Relaxed surfaces of Sc5Ir4Au2Na (P4/mmm)

Miller indices refer to the conventional cell with roughly a = 3.2 Å, c = 20.8 Å. A slab's termination, or an adsorbate's site, needn't be the most stable one. Unless it was free, the lattice is the bulk crystal's, which may come from another functional.

A (001) slab (4 Au, 8 Ir, 2 Na and 10 Sc atoms), relaxed in PBEsol:
24
Lattice="4.4727 0 0 0 4.4727 0 0 0 35.717" pbc="T T F"
Na 0 0 7.663
Au 2.236 0 9.613
Au 0 2.236 9.613
Sc 0 0 11.344
Sc 2.236 2.236 11.328
Ir 2.236 0 12.964
Ir 0 2.236 12.964
Sc 0 0 14.614
Sc 2.236 2.236 14.612
Ir 2.236 0 16.233
Ir 0 2.236 16.233
Sc 0 0 17.858
Sc 2.236 2.236 17.859
Ir 2.236 0 19.484
Ir 0 2.236 19.484
Sc 0 0 21.105
Sc 2.236 2.236 21.103
Ir 2.236 0 22.753
Ir 0 2.236 22.753
Sc 0 0 24.389
Sc 2.236 2.236 24.373
Au 2.236 0 26.104
Au 0 2.236 26.104
Na 2.236 2.236 28.054

A (110) slab (10 Au, 20 Ir, 5 Na and 25 Sc atoms), relaxed in PBEsol:
60
Lattice="4.4727 0 0 0 20.817 0 0 0 23.8454" pbc="T T F"
Na 0 10.408 7.131
Sc 0 0 7.306
Sc 0 3.167 7.313
Sc 0 6.274 7.335
Sc 0 14.543 7.335
Sc 0 17.65 7.313
Au 2.236 8.046 7.541
Au 2.236 12.771 7.541
Ir 2.236 1.587 7.557
Ir 2.236 4.798 7.601
Ir 2.236 16.019 7.601
Ir 2.236 19.23 7.557
Sc 2.236 0 9.649
Au 0 8.138 9.575
Na 2.236 10.408 9.579
Au 0 12.679 9.575
Ir 0 1.594 9.658
Sc 2.236 3.174 9.659
Ir 0 4.808 9.685
Sc 2.236 6.381 9.68
Sc 2.236 14.436 9.68
Ir 0 16.009 9.685
Sc 2.236 17.643 9.659
Ir 0 19.223 9.658
Sc 0 0 11.923
Ir 2.236 1.595 11.923
Sc 0 3.191 11.923
Ir 2.236 4.832 11.923
Sc 0 6.451 11.923
Au 2.236 8.192 11.923
Na 0 10.408 11.923
Au 2.236 12.625 11.923
Sc 0 14.366 11.923
Ir 2.236 15.985 11.923
Sc 0 17.626 11.923
Ir 2.236 19.222 11.923
Sc 2.236 0 14.197
Ir 0 1.594 14.187
Sc 2.236 3.174 14.186
Ir 0 4.808 14.16
Sc 2.236 6.381 14.165
Sc 2.236 14.436 14.165
Ir 0 16.009 14.16
Sc 2.236 17.643 14.186
Ir 0 19.223 14.187
Au 0 8.138 14.27
Na 2.236 10.408 14.267
Au 0 12.679 14.27
Ir 2.236 4.798 16.245
Ir 2.236 16.019 16.245
Ir 2.236 1.587 16.289
Au 2.236 8.046 16.305
Au 2.236 12.771 16.305
Ir 2.236 19.23 16.289
Sc 0 0 16.539
Sc 0 3.167 16.533
Sc 0 6.274 16.511
Sc 0 14.543 16.511
Sc 0 17.65 16.533
Na 0 10.408 16.715

A (216) slab (16 Au, 32 Ir, 8 Na and 40 Sc atoms), relaxed in PBEsol:
96
Lattice="7.0719 0 0 -2.8288 22.4803 0 0 0 24.3879" pbc="T T F"
Na 0.177 12.113 7.286
Au 1.946 14.799 7.539
Sc 4.143 16.729 7.46
Sc 1.347 0.863 7.64
Sc 5.605 4.371 7.66
Sc 2.869 7.751 7.658
Sc 1.364 19.845 7.658
Au 4.758 9.995 7.768
Ir 3.457 2.648 7.885
Ir 0.7 6.255 7.916
Ir -0.726 18.1 7.942
Ir 3.441 21.619 7.917
Na 4.119 12.856 8.541
Au -0.806 15.203 8.527
Sc -0.141 8.464 8.778
Au 2.059 10.291 8.827
Sc 5.55 1.435 8.86
Ir 0.571 3.167 8.913
Sc 2.732 4.914 8.873
Sc -1.508 20.418 8.874
Ir 0.573 22.132 8.91
Ir 4.842 6.689 8.981
Sc 1.349 16.982 8.957
Ir 3.417 18.66 8.997
Au 3.562 15.641 10.027
Au -0.73 11.026 10.115
Na 1.361 13.39 10.122
Ir 0.687 0.315 10.229
Sc 2.796 2.053 10.25
Ir 4.934 3.821 10.232
Ir 2.101 7.38 10.243
Sc 4.222 9.066 10.244
Sc -0.021 5.565 10.256
Sc -1.445 17.484 10.283
Ir 0.688 19.281 10.299
Sc 2.792 21.046 10.289
Au 3.525 11.577 11.41
Na -1.453 13.904 11.43
Ir 4.944 0.91 11.541
Sc -0.014 2.641 11.505
Ir 2.126 4.407 11.539
Sc 4.226 6.141 11.526
Ir -0.701 7.965 11.492
Sc 1.386 9.691 11.482
Sc -0.02 21.616 11.517
Au 0.711 16.216 11.607
Sc 2.83 18.058 11.576
Ir -2.123 19.828 11.566
Ir 2.117 1.466 12.848
Ir 6.371 4.964 12.847
Ir 3.537 8.526 12.822
Sc 5.656 10.295 12.812
Au 0.703 12.137 12.781
Sc 4.257 3.233 12.883
Sc 1.434 6.737 12.871
Sc 0.029 18.663 12.906
Ir 2.115 20.389 12.896
Sc 4.261 22.213 12.862
Na 2.868 14.45 12.958
Au -2.111 16.777 12.978
Sc 4.264 0.309 14.131
Sc 1.447 3.821 14.138
Sc 5.694 7.307 14.099
Ir 0.727 9.073 14.089
Sc 2.86 10.869 14.105
Sc 4.264 19.287 14.144
Ir -0.687 20.973 14.145
Ir 6.381 2.053 14.156
Ir 3.556 5.558 14.159
Na 0.053 14.964 14.266
Au 2.144 17.327 14.273
Au 4.924 12.712 14.361
Ir 5.069 9.694 15.391
Sc 0.065 11.371 15.431
Ir 3.645 21.664 15.407
Sc 1.511 0.96 15.515
Ir 3.672 2.706 15.475
Sc 5.765 4.438 15.528
Ir 0.842 6.221 15.477
Sc 2.922 7.936 15.514
Au -0.645 18.062 15.561
Sc 1.555 19.889 15.61
Na 4.368 15.497 15.847
Au 2.22 13.15 15.861
Ir 2.14 10.253 16.446
Ir 0.786 3.225 16.503
Ir 5.045 6.734 16.471
Ir 0.714 22.098 16.472
Au 3.729 18.359 16.62
Sc 5.71 1.502 16.728
Sc 2.897 5.01 16.748
Sc 0.05 8.508 16.73
Sc -1.455 20.603 16.73
Au -0.532 13.555 16.849
Sc 4.343 11.625 16.928
Na 1.237 16.24 17.102

A (112) slab (10 Au, 20 Ir, 5 Na and 25 Sc atoms), relaxed in PBEsol:
60
Lattice="4.4727 0 0 0 21.2921 0 0 0 27.1119" pbc="T T F"
Au 0 12.206 7.554
Sc 2.236 13.898 7.73
Ir 0 15.271 8.301
Sc 2.236 16.906 8.369
Na 0 9.492 8.899
Ir 0 18.381 8.953
Sc 2.236 19.982 9.049
Au 2.236 11.565 9.531
Ir 0 0.178 9.637
Sc 2.236 1.78 9.742
Sc 0 13.245 10.004
Ir 2.236 14.766 10.336
Ir 0 3.314 10.378
Sc 2.236 4.823 10.433
Sc 0 16.363 10.67
Au 0 6.517 10.937
Ir 2.236 17.898 11.003
Na 2.236 8.782 11.315
Sc 0 19.456 11.337
Ir 2.236 21.005 11.686
Au 0 10.952 11.77
Sc 0 1.26 12.027
Sc 2.236 12.665 12.174
Ir 2.236 2.847 12.408
Ir 0 14.236 12.524
Sc 0 4.395 12.737
Sc 2.236 15.834 12.875
Au 2.236 6.102 13.044
Ir 0 17.389 13.216
Na 0 8.297 13.556
Sc 2.236 18.943 13.556
Ir 0 20.497 13.896
Au 2.236 10.492 14.068
Sc 2.236 0.76 14.237
Sc 0 12.199 14.374
Ir 0 2.359 14.588
Ir 2.236 13.748 14.704
Sc 2.236 3.929 14.938
Sc 0 15.334 15.085
Au 0 5.643 15.342
Ir 2.236 16.881 15.426
Na 2.236 7.812 15.797
Sc 0 18.431 15.775
Ir 2.236 19.989 16.109
Au 0 10.077 16.175
Sc 0 0.231 16.442
Sc 2.236 11.772 16.679
Ir 0 13.28 16.734
Ir 2.236 1.828 16.776
Sc 0 3.349 17.108
Sc 2.236 14.815 17.37
Ir 0 16.416 17.475
Au 2.236 5.029 17.581
Sc 2.236 17.905 18.063
Na 0 7.103 18.213
Ir 0 19.506 18.159
Sc 2.236 20.98 18.743
Ir 0 1.323 18.811
Sc 2.236 2.696 19.382
Au 0 4.388 19.558

A (218) slab (18 Au, 36 Ir, 9 Na and 45 Sc atoms), relaxed in PBEsol with the first 42 atoms held:
108
Lattice="7.0719 0 0 -1.4144 23.6934 0 0 0 26.508" pbc="T T F"
Ir 3.536 0.769 11.24
Au 3.536 15.692 11.178
Sc 1.414 13.833 11.384
Sc 0 22.695 11.396
Ir -0.707 12.064 11.54
Au 4.95 20.835 11.602
Sc 4.243 10.28 11.705
Ir 2.122 8.519 11.857
Sc 0 6.755 12.011
Na 2.829 18.601 12.011
Ir 4.95 4.99 12.166
Sc 2.829 3.229 12.318
Au 0.707 16.367 12.421
Ir 0.707 1.445 12.483
Sc 5.658 14.508 12.626
Sc 4.243 23.37 12.639
Ir 3.536 12.74 12.783
Au 2.122 21.511 12.845
Sc 1.414 10.956 12.947
Ir 6.365 9.195 13.1
Sc 4.243 7.43 13.254
Na 0 19.277 13.254
Ir 2.122 5.665 13.408
Sc 0 3.904 13.561
Ir 4.95 2.12 13.725
Au 4.95 17.043 13.663
Sc 2.829 0.352 13.882
Sc 2.829 15.183 13.869
Ir 0.707 13.415 14.025
Au -0.707 22.186 14.087
Sc 5.658 11.631 14.19
Ir 3.536 9.87 14.342
Sc 1.414 8.106 14.497
Na 4.243 19.952 14.497
Ir 6.365 6.341 14.651
Sc 4.243 4.58 14.803
Au 2.122 17.718 14.906
Ir 2.122 2.796 14.968
Sc 0 1.028 15.124
Sc 0 15.859 15.112
Ir 4.95 14.091 15.268
Au 3.536 22.862 15.33
Au 4.762 13.609 7.608
Sc 2.871 11.493 7.713
Sc 5.631 8.147 8.004
Ir 0.728 10.039 8.101
Na 4.326 16.459 8.12
Sc 1.382 4.629 8.301
Ir 3.516 6.469 8.409
Sc 4.228 1.108 8.599
Ir 6.324 2.951 8.729
Au 2.075 14.172 8.701
Sc -0.105 12.315 8.791
Sc 5.666 21.493 8.839
Ir 0.694 23.077 9.028
Ir 4.864 10.577 9.123
Sc 2.755 8.795 9.181
Na 1.369 17.171 9.337
Au 3.567 19.504 9.286
Ir 0.6 7.05 9.367
Sc 5.585 5.315 9.472
Ir 3.433 3.517 9.657
Sc 1.349 1.797 9.764
Au -0.704 14.94 9.884
Ir 6.275 0.003 10.015
Sc 2.789 22.021 10.094
Sc 4.223 13.07 10.161
Au 0.69 20.184 10.206
Ir 2.11 11.383 10.326
Sc -0.013 9.556 10.479
Ir 4.952 7.822 10.626
Sc 2.807 6.036 10.783
Na 5.675 17.92 10.76
Ir 0.708 4.299 10.929
Sc 5.633 2.535 11.096
Sc 2.853 12.325 15.412
Ir 0.707 10.561 15.579
Sc 5.679 8.824 15.725
Na 1.397 20.633 15.748
Ir 3.534 7.038 15.882
Sc 1.427 5.304 16.029
Ir 6.377 3.477 16.182
Sc 4.263 1.79 16.347
Au -0.69 18.369 16.302
Sc 4.283 16.533 16.414
Ir 2.212 14.857 16.493
Au 0.704 23.613 16.624
Sc 0.066 13.064 16.744
Ir 5.053 11.343 16.851
Sc 2.901 9.545 17.036
Ir 0.814 7.81 17.141
Au 3.505 19.049 17.222
Na 5.703 21.382 17.171
Sc 5.732 6.065 17.327
Ir 3.623 4.283 17.385
Ir -0.694 15.477 17.48
Sc 1.519 2.545 17.717
Sc 1.406 17.061 17.669
Au 6.412 0.688 17.807
Ir 2.162 11.909 17.779
Sc 4.258 13.752 17.909
Ir 4.97 8.391 18.099
Sc 0.032 10.231 18.207
Ir 0.686 4.821 18.407
Na 2.746 22.094 18.388
Sc 2.856 6.713 18.504
Sc 5.616 3.367 18.795
Au 3.724 1.251 18.9

A (111) slab (10 Au, 20 Ir, 5 Na and 25 Sc atoms), relaxed in PBEsol with the first 22 atoms held:
60
Lattice="4.4727 0 0 2.2363 20.9368 0 0 0 25.7872" pbc="T T F"
Sc 2.236 2.509 10.901
Ir 4.473 4.146 11.077
Sc 2.236 5.764 11.251
Au 4.473 7.486 11.436
Na 2.236 9.632 11.667
Au 4.473 11.778 11.897
Sc 2.236 13.5 12.082
Ir 4.473 15.119 12.256
Sc 2.236 16.756 12.432
Ir 4.473 18.367 12.605
Sc 2.236 19.981 12.778
Ir 2.236 0.659 12.952
Sc 4.473 2.27 13.125
Ir 2.236 3.907 13.301
Sc 4.473 5.526 13.475
Au 2.236 7.248 13.66
Na 4.473 9.393 13.89
Au 2.236 11.539 14.121
Sc 4.473 13.261 14.306
Ir 2.236 14.88 14.48
Sc 4.473 16.517 14.655
Ir 2.236 18.128 14.828
Sc 2.235 14.302 7.548
Au 4.471 12.584 7.555
Sc 2.237 17.375 7.868
Ir 4.472 15.734 7.972
Sc 2.237 20.522 8.221
Ir 4.473 18.913 8.295
Ir 2.237 1.139 8.646
Sc 4.473 2.741 8.569
Sc 4.473 5.838 8.921
Ir 2.236 4.346 9.036
Na 4.472 9.884 9.016
Au 2.236 7.588 9.292
Au 2.237 12.155 9.562
Sc 4.473 13.885 9.871
Ir 2.236 15.44 10.038
Sc 4.473 17.078 10.201
Ir 2.237 18.651 10.375
Sc 4.473 20.254 10.542
Ir 4.473 0.914 10.722
Sc 4.473 19.719 15.018
Ir 4.472 0.388 15.183
Sc 2.236 1.964 15.359
Ir 4.473 3.602 15.516
Sc 2.236 5.157 15.69
Au 4.471 6.892 15.99
Na 2.236 9.154 16.193
Au 4.473 11.41 16.358
Ir 4.473 14.658 16.517
Sc 2.237 13.153 16.634
Ir 4.473 17.891 16.904
Sc 2.237 16.277 16.974
Ir 2.236 0.143 17.264
Sc 2.236 19.457 17.331
Ir 2.237 3.356 17.584
Sc 4.472 1.688 17.681
Sc 4.473 4.781 18.017
Au 2.236 6.554 18.026
Na 4.473 8.623 18.572

A (217) slab (18 Au, 36 Ir, 9 Na and 45 Sc atoms), relaxed in PBEsol with the first 38 atoms held:
108
Lattice="7.0719 0 0 1.4144 23.0515 0 0 0 26.1072" pbc="T T F"
Na 1.414 16.689 10.993
Au 6.365 14.437 11.282
Ir 2.122 10.795 11.448
Sc 4.243 12.569 11.387
Sc 7.072 9.005 11.516
Sc 2.829 5.467 11.632
Ir 4.95 7.238 11.573
Sc 5.658 1.93 11.748
Ir 0.707 3.697 11.691
Ir 3.536 0.14 11.817
Sc 2.829 21.417 11.877
Au 7.779 19.55 11.982
Na 5.658 17.297 12.271
Au 3.536 15.044 12.559
Ir 6.365 11.402 12.725
Sc 1.414 13.176 12.664
Sc 4.243 9.612 12.793
Sc 7.072 6.075 12.909
Ir 2.122 7.845 12.851
Sc 2.829 2.538 13.026
Ir 4.95 4.305 12.968
Ir 0.707 0.747 13.094
Sc 7.072 22.025 13.155
Au 4.95 20.157 13.26
Na 2.829 17.904 13.548
Au 7.779 15.652 13.836
Sc 5.658 13.784 13.942
Ir 3.536 12.01 14.002
Ir 6.365 8.453 14.128
Sc 1.414 10.219 14.071
Ir 2.122 4.912 14.246
Sc 4.243 6.682 14.187
Sc 7.072 3.145 14.303
Ir 4.95 1.355 14.371
Sc 4.243 22.632 14.432
Au 2.122 20.765 14.537
Na 7.072 18.512 14.825
Au 4.95 16.259 15.114
Sc 5.707 10.437 7.598
Au 7.589 12.568 7.613
Sc 1.389 7.081 7.706
Sc 4.212 3.56 7.808
Sc 7.057 0.043 7.923
Ir 3.559 8.97 7.907
Sc 4.242 19.859 7.908
Ir 6.348 5.387 8.019
Ir 2.094 1.866 8.15
Na 7.262 15.45 8.126
Au 2.07 17.893 8.274
Ir 6.363 21.359 8.266
Sc 2.725 11.203 8.721
Au 4.915 13.051 8.728
Sc 5.585 7.664 8.917
Sc 1.346 4.178 9.018
Ir 3.432 5.913 9.006
Ir 0.623 9.442 8.956
Sc 4.185 0.661 9.126
Ir 6.267 2.38 9.11
Au 6.315 18.411 9.217
Sc 1.372 20.257 9.29
Ir 3.452 21.928 9.277
Na 4.208 16.004 9.435
Au 2.121 13.764 9.949
Sc 7.056 11.876 10.13
Ir 4.941 10.183 10.201
Ir 0.711 6.612 10.308
Sc 2.817 8.351 10.254
Ir 3.54 3.086 10.423
Sc 5.638 4.823 10.367
Sc 1.396 1.321 10.493
Au 3.589 18.951 10.547
Sc 5.651 20.825 10.613
Ir 7.79 22.615 10.57
Ir 7.769 12.605 15.25
Sc 2.834 14.387 15.19
Sc 5.679 10.839 15.326
Ir 3.534 9.07 15.397
Ir 6.363 5.535 15.513
Sc 1.435 7.329 15.453
Ir 2.136 1.953 15.627
Sc 4.256 3.794 15.568
Sc 7.081 0.28 15.688
Au 6.371 21.417 15.886
Na 4.255 19.161 16.157
Ir 5.036 13.312 16.533
Sc 7.113 14.997 16.545
Au 2.16 16.826 16.517
Ir 0.808 9.784 16.708
Sc 2.893 11.505 16.691
Ir 3.643 6.238 16.811
Sc 5.731 7.977 16.802
Ir 6.457 2.695 16.867
Sc 1.494 4.479 16.905
Sc 4.358 0.943 17.113
Au 3.574 22.176 17.133
Ir 2.126 13.871 17.536
Au 6.331 17.431 17.516
Na 1.458 19.723 17.552
Ir 4.984 10.293 17.667
Ir 0.728 6.759 17.799
Sc 4.233 15.438 17.832
Ir 3.524 3.178 17.921
Sc 7.084 12.136 17.884
Sc 2.859 8.6 18.005
Sc 5.687 5.069 18.11
Sc 1.374 1.7 18.236
Au 7.963 22.578 18.231
Na 5.549 20.785 18.862

A (214) slab (16 Au, 32 Ir, 8 Na and 40 Sc atoms), relaxed in PBEsol:
96
Lattice="7.0719 0 0 2.8288 21.5721 0 0 0 25.6544" pbc="T T F"
Sc 4.309 8.188 7.65
Sc 5.779 20.055 7.597
Ir 2.272 6.638 7.719
Na 8.69 12.456 7.803
Sc 7.058 1.782 8.006
Ir 4.967 0.054 8.054
Au 6.226 10.324 8.053
Sc 4.279 5.149 8.441
Au 3.451 15.005 8.407
Sc 5.757 16.821 8.444
Ir 2.019 3.523 8.49
Ir 7.594 18.58 8.829
Sc 2.746 20.254 8.837
Ir 6.239 6.997 8.876
Sc 1.315 8.684 8.854
Ir 2.006 0.379 9.146
Au 3.501 10.497 9.165
Na 5.591 13.02 9.188
Sc 4.132 2.15 9.315
Au 7.823 15.322 9.516
Ir 6.283 3.819 9.643
Sc 2.746 17.291 9.647
Sc 1.338 5.612 9.873
Ir 4.88 18.897 9.968
Ir 3.511 7.397 10.165
Sc 7.035 20.688 10.348
Sc 5.655 9.089 10.392
Ir 6.349 0.834 10.516
Au 7.761 11.023 10.549
Sc 1.387 2.566 10.779
Na 2.812 13.277 10.812
Au 4.89 15.742 10.894
Ir 3.524 4.313 11.015
Sc 7.046 17.55 11.195
Sc 5.641 6.012 11.253
Ir 9.179 19.286 11.416
Ir 7.795 7.824 11.506
Sc 4.212 21.055 11.633
Sc 2.807 9.545 11.708
Ir 3.52 1.244 11.9
Au 4.982 11.395 11.924
Sc 5.641 2.953 12.108
Na 7.036 13.764 12.078
Au 2.151 16.099 12.22
Ir 0.711 4.704 12.401
Sc 4.221 17.957 12.516
Sc 2.825 6.421 12.614
Ir 6.356 19.677 12.804
Ir 4.959 8.201 12.851
Sc 8.49 21.457 13.04
Sc 7.094 9.921 13.139
Ir 0.703 1.602 13.254
Au 2.092 11.779 13.434
Sc 2.845 3.353 13.546
Na 4.279 14.114 13.577
Au 6.333 16.483 13.73
Ir 4.966 5.062 13.754
Sc 8.508 18.333 13.946
Sc 7.103 6.823 14.022
Ir 3.52 20.054 14.148
Ir 2.136 8.592 14.238
Sc 2.846 0.294 14.402
Sc 4.269 10.328 14.459
Ir 4.962 1.993 14.64
Au 6.426 12.136 14.76
Na 8.503 14.601 14.842
Sc 7.099 3.74 14.875
Ir 2.137 5.472 15.139
Au 3.554 16.855 15.105
Sc 4.28 7.19 15.306
Sc 5.66 18.789 15.262
Ir 7.804 20.481 15.49
Ir 6.435 8.981 15.686
Sc 7.149 0.694 15.782
Ir 2.203 2.487 16.012
Sc 1.497 10.587 16.007
Au 3.492 12.556 16.138
Sc 4.354 4.156 16.339
Ir 6.48 5.927 16.509
Na 5.724 14.858 16.466
Au 7.814 17.381 16.489
Sc 1.498 7.624 16.817
Ir 3.721 9.298 16.826
Sc 2.928 19.194 16.8
Ir 5.076 20.881 16.778
Sc 4.207 1.157 17.213
Ir 6.467 2.783 17.164
Sc 5.558 11.057 17.21
Au 7.864 12.873 17.248
Sc 1.428 4.524 17.648
Ir 3.52 6.252 17.601
Au 5.089 17.554 17.601
Na 2.625 15.422 17.852
Ir 9.043 21.24 17.936
Sc 7.006 19.69 18.004
Sc 5.536 7.823 18.057

A (215) slab (16 Au, 32 Ir, 8 Na and 40 Sc atoms), relaxed in PBEsol with the first 37 atoms held:
96
Lattice="7.0719 0 0 0 21.9854 0 0 0 25.4665" pbc="T T F"
Sc 2.829 7.992 10.71
Au 4.95 9.859 10.823
Na 0 12.13 10.798
Au 2.122 14.401 10.773
Sc 4.243 16.268 10.886
Ir 6.365 18.037 11.032
Sc 1.414 19.824 11.172
Ir 3.536 21.585 11.32
Sc 5.658 1.365 11.468
Ir 0.707 3.13 11.615
Sc 2.829 4.892 11.763
Ir 4.95 6.678 11.903
Sc 0 8.447 12.049
Na 4.243 12.585 12.137
Au 6.365 14.856 12.113
Au 2.122 10.314 12.162
Sc 1.414 16.723 12.225
Ir 3.536 18.492 12.371
Sc 5.658 20.279 12.511
Ir 0.707 0.055 12.66
Sc 2.829 1.82 12.807
Ir 4.95 3.585 12.954
Sc 0 5.347 13.103
Ir 2.122 7.133 13.243
Sc 4.243 8.902 13.389
Au 6.365 10.769 13.501
Na 1.414 13.04 13.476
Au 3.536 15.311 13.452
Sc 5.658 17.178 13.564
Ir 0.707 18.947 13.71
Sc 2.829 20.734 13.85
Ir 4.95 0.51 13.999
Sc 0 2.275 14.146
Ir 2.122 4.04 14.293
Sc 4.243 5.801 14.442
Ir 6.365 7.588 14.582
Sc 1.414 9.357 14.728
Sc 0.115 0.079 7.501
Sc 4.237 3.42 7.757
Ir 2.164 1.7 7.853
Na 5.847 11.047 7.886
Sc 1.461 6.793 8.039
Sc 2.811 15.591 8.147
Ir 6.38 5.289 8.172
Au 0.647 13.618 8.241
Au 3.387 8.947 8.268
Sc 0.049 18.793 8.473
Ir 4.951 17.058 8.615
Ir 1.927 20.667 8.736
Sc 4.167 0.351 8.752
Ir 6.254 2.096 8.94
Sc 1.337 3.863 9.011
Sc 5.543 7.409 9.248
Na 2.768 11.693 9.241
Au 4.916 14.034 9.202
Ir 3.44 5.647 9.278
Au 0.651 9.228 9.411
Sc 7.032 15.85 9.527
Ir 2.061 17.511 9.724
Sc 4.173 19.328 9.696
Ir 6.306 21.069 9.92
Sc 1.387 0.881 10.172
Ir 3.539 2.648 10.272
Sc 5.646 4.403 10.439
Ir 0.709 6.242 10.584
Na 5.698 13.527 14.879
Au 0.709 15.813 14.88
Sc 2.839 17.728 14.891
Au 3.504 11.192 14.987
Ir 4.962 19.408 15.028
Sc 0.016 21.24 15.178
Ir 2.138 1.02 15.318
Sc 4.321 2.798 15.513
Ir 6.441 4.612 15.624
Sc 1.5 6.298 15.868
Ir 3.618 8.085 15.918
Sc 5.704 9.742 16.105
Au 4.997 16.427 16.204
Ir 2.217 20.002 16.338
Au 0.757 11.56 16.444
Na 2.895 13.925 16.394
Sc 0.114 18.237 16.387
Ir 6.527 1.474 16.612
Sc 4.313 21.789 16.606
Ir 3.649 4.979 16.771
Sc 1.374 3.303 16.899
Ir 0.719 8.533 17.002
Sc 5.657 6.75 17.142
Au 2.285 16.683 17.319
Au 5.05 11.988 17.399
Sc 2.858 9.975 17.508
Ir 6.321 20.337 17.452
Sc 4.186 18.852 17.591
Ir 3.396 1.944 17.726
Sc 1.428 0.205 17.839
Na 6.872 14.607 17.766

A (215) slab (16 Au, 32 Ir, 8 Na and 40 Sc atoms), relaxed in PBEsol with the first 37 atoms held:
96
Lattice="7.0719 0 0 0 21.9854 0 0 0 25.4653" pbc="T T F"
Ir 2.122 7.133 10.711
Sc 4.243 8.902 10.857
Na 1.414 13.04 10.945
Au 3.536 15.311 10.921
Au 6.365 10.769 10.97
Sc 5.658 17.178 11.033
Ir 0.707 18.947 11.179
Sc 2.829 20.734 11.319
Ir 4.95 0.51 11.468
Sc 0 2.275 11.615
Ir 2.122 4.04 11.762
Sc 4.243 5.801 11.911
Ir 6.365 7.588 12.051
Sc 1.414 9.357 12.197
Au 3.536 11.224 12.309
Na 5.658 13.495 12.284
Au 0.707 15.766 12.26
Sc 2.829 17.633 12.372
Ir 4.95 19.402 12.518
Sc 0 21.188 12.658
Ir 2.122 0.965 12.807
Sc 4.243 2.73 12.954
Ir 6.365 4.495 13.101
Sc 1.414 6.256 13.25
Ir 3.536 8.043 13.39
Sc 5.658 9.812 13.536
Au 0.707 11.679 13.648
Na 2.829 13.95 13.624
Au 4.95 16.221 13.599
Sc 0 18.088 13.712
Ir 2.122 19.857 13.858
Sc 4.243 21.643 13.998
Ir 6.365 1.42 14.146
Sc 1.414 3.185 14.293
Ir 3.536 4.95 14.441
Sc 5.658 6.711 14.589
Ir 0.707 8.498 14.729
Sc 1.392 0.847 7.615
Ir 6.505 21.098 7.743
Sc 5.637 4.335 7.908
Ir 3.535 2.638 7.993
Na 0.191 11.971 8.036
Sc 2.873 7.703 8.181
Ir 0.713 6.2 8.311
Sc 4.28 16.49 8.312
Au 4.8 9.856 8.417
Au 2.074 14.529 8.415
Sc 1.479 19.739 8.543
Ir 6.308 18.049 8.729
Sc 5.589 1.28 8.85
Ir 3.38 21.561 8.856
Ir 0.593 3.021 9.081
Sc 2.747 4.776 9.159
Ir 4.852 6.561 9.422
Sc 6.958 8.318 9.395
Na 4.19 12.599 9.397
Au 6.343 14.917 9.416
Au 2.065 10.138 9.561
Sc 1.34 16.793 9.632
Ir 3.478 18.397 9.882
Sc 5.585 20.245 9.947
Ir 0.691 0.014 10.15
Sc 2.804 1.783 10.283
Ir 4.949 3.563 10.424
Sc 7.058 5.309 10.582
Sc 2.845 10.265 14.871
Na 0.047 14.448 15.022
Au 2.116 16.734 15.038
Sc 4.252 18.634 15.036
Au 4.925 12.111 15.13
Ir 6.37 20.322 15.181
Sc 1.427 0.153 15.286
Ir 3.59 1.942 15.542
Sc 5.738 3.713 15.758
Ir 0.796 5.506 15.789
Sc 2.9 7.231 16.003
Ir 5.048 9.021 16.066
Sc 0.058 10.674 16.25
Au 6.412 17.349 16.357
Sc 1.522 19.16 16.545
Ir 3.623 20.928 16.473
Au 2.187 12.485 16.577
Na 4.319 14.846 16.551
Sc 5.729 0.735 16.708
Ir 0.903 2.355 16.728
Ir 5.003 5.929 16.874
Sc 2.811 4.229 16.983
Ir 2.137 9.463 17.152
Sc 0.023 7.69 17.28
Au 6.472 12.917 17.546
Au 3.697 17.601 17.469
Ir 0.612 21.28 17.597
Sc 4.281 10.909 17.659
Sc 5.582 19.776 17.743
Sc 2.691 0.963 17.946
Na 1.217 15.523 17.917
